Relaxed point defects in KBa5B3O9Po (Iba2)

Each is one defect in a periodic cell, named by the atoms that it adds and removes. Nearby atoms may have rearranged, and its site needn't be the most stable one. Unless it was free, the lattice is the bulk crystal's, which may come from another functional.

One interstitial H atom (B12Ba20HK4O36Po4, charge +1), loosely relaxed in r2SCAN:
77
Lattice="6.9353 6.6144 -7.8413 6.9353 6.6144 7.8413 6.9353 -6.6144 -7.8413" pbc="T T T"
O 10.347 -1.654 -10.419
O 12.321 3.464 -10.438
Ba 11.003 0.964 -10.116
Ba 14.911 2.7 -9.982
O 9.009 0.262 -7.929
B 8.679 1.599 -7.923
O 7.34 1.967 -7.938
O 9.644 2.582 -7.916
O 16.585 4.029 -7.918
O 14.278 4.63 -7.919
B 15.614 5.006 -7.92
O 15.94 6.345 -7.937
Ba 9.251 -2.327 -7.826
Ba 11.589 4.286 -7.822
Po 6.957 6.614 -7.726
Ba 6.942 -0.005 -5.795
Ba 13.883 6.597 -5.793
K 10.922 0.904 -5.708
K 17.82 5.667 -5.666
K 9.94 7.554 -5.652
Ba 5.772 -3.72 -5.598
Ba 15.016 2.864 -5.648
Ba 8.115 3.704 -5.6
O 8.193 -2.683 -5.395
O 5.7 2.647 -5.41
O 12.622 3.921 -5.376
O 10.385 -1.775 -4.998
O 10.437 4.862 -5.021
O 17.312 8.349 -5.033
B 9.104 -2.053 -4.573
B 4.784 2.039 -4.576
B 11.706 4.571 -4.574
B 16.054 8.666 -4.573
O 5.232 -1.444 -4.281
O 8.658 1.439 -4.274
O 15.556 5.131 -4.28
O 12.215 8.085 -4.282
Po 6.931 6.603 -4.104
O 8.671 -1.655 -3.299
O 5.22 1.656 -3.298
O 12.125 4.971 -3.295
O 15.631 8.242 -3.303
B 4.689 -2.075 -3.164
B 9.196 2.068 -3.153
B 16.108 4.51 -3.162
B 11.651 8.705 -3.169
O 3.523 -1.625 -2.563
O 8.491 3.136 -2.585
O 15.407 3.452 -2.567
O 10.472 8.254 -2.595
O 12.345 9.767 -2.572
O 10.361 1.618 -2.55
Ba 10.946 -1.011 -2.276
Ba 2.938 1.004 -2.28
Ba 9.825 5.632 -2.274
Ba 14.943 10.474 -2.15
Ba 6.946 -0.003 -2.14
Ba 12.809 2.75 -2.14
Ba 5.909 3.916 -2.126
Ba 13.875 6.601 -2.148
O 4.884 0.261 -0.1
B 5.209 1.599 -0.07
O 6.546 1.975 -0.057
O 4.239 2.577 -0.069
O 11.177 4.02 -0.068
O 13.48 4.635 -0.084
B 12.14 5.005 -0.077
O 11.808 6.34 -0.094
Ba 9.237 2.322 0.028
Po 6.948 6.616 0.032
Ba 11.564 8.929 0.005
K 9.89 5.687 2.142
Ba 5.799 3.754 2.196
O 8.22 2.753 2.491
O 10.434 8.384 2.847
Po 6.937 6.616 3.811
H 6.954 6.615 6.016

One interstitial H atom (B12Ba20HK4O36Po4, atomic moments summing to 0.3 μB), loosely relaxed in r2SCAN:
77
Lattice="6.9353 6.6144 -7.8413 6.9353 6.6144 7.8413 6.9353 -6.6144 -7.8413" pbc="T T T"
O 10.346 -1.648 -10.399
O 12.334 3.478 -10.442
Ba 10.996 0.975 -10.122
Ba 14.912 2.703 -10.018
O 15.848 6.334 -7.954
O 8.94 0.212 -7.927
B 8.687 1.567 -7.92
O 7.37 2.008 -7.916
O 9.708 2.486 -7.93
O 16.582 4.047 -7.913
O 14.253 4.567 -7.95
B 15.573 4.984 -7.934
Ba 9.243 -2.363 -7.816
Po 13.875 0.023 -7.837
Ba 11.538 4.303 -7.846
Po 7.099 6.581 -7.657
Ba 6.933 -0.004 -5.801
Ba 13.888 6.614 -5.817
Ba 5.763 -3.761 -5.663
K 10.914 0.891 -5.686
K 17.814 5.726 -5.72
K 9.964 7.529 -5.658
Ba 14.995 2.86 -5.625
Ba 8.108 3.706 -5.627
O 8.205 -2.718 -5.366
O 5.682 2.677 -5.392
O 12.633 4.021 -5.418
O 10.391 -1.77 -5.031
O 10.423 4.837 -4.955
O 17.327 8.376 -4.948
B 9.123 -2.054 -4.573
B 4.767 2.043 -4.575
B 11.715 4.58 -4.552
B 16.041 8.653 -4.544
O 5.254 -1.465 -4.321
O 8.614 1.438 -4.314
O 15.573 5.132 -4.277
O 12.216 8.088 -4.275
Po 6.929 6.598 -4.105
Po 13.864 0.005 -4.025
O 8.708 -1.637 -3.299
O 5.192 1.645 -3.298
O 12.141 4.935 -3.265
O 15.6 8.254 -3.273
B 4.7 -2.084 -3.203
B 9.171 2.069 -3.204
B 16.113 4.512 -3.151
B 11.653 8.709 -3.16
O 3.518 -1.637 -2.638
O 10.358 1.633 -2.647
O 8.471 3.125 -2.61
O 15.406 3.458 -2.556
O 10.478 8.249 -2.587
O 12.341 9.773 -2.562
Ba 2.927 0.987 -2.258
Ba 9.822 5.62 -2.275
Ba 10.961 -0.96 -2.208
Ba 6.939 0.004 -2.161
Ba 13.879 6.589 -2.161
Ba 12.783 2.69 -2.05
Ba 5.903 3.894 -2.135
Ba 14.95 10.498 -2.107
O 4.938 0.264 -0.109
B 5.23 1.611 -0.08
O 6.555 2.014 -0.082
O 4.233 2.562 -0.063
O 11.082 4.16 -0.086
O 13.433 4.601 -0.053
B 12.12 5.057 -0.073
O 11.886 6.414 -0.095
Ba 9.306 2.307 0.006
Ba 11.574 8.961 0.02
Ba 5.825 3.751 2.199
K 9.884 5.697 2.157
O 8.209 2.668 2.46
O 10.424 8.379 2.831
H 7.028 6.61 6.148
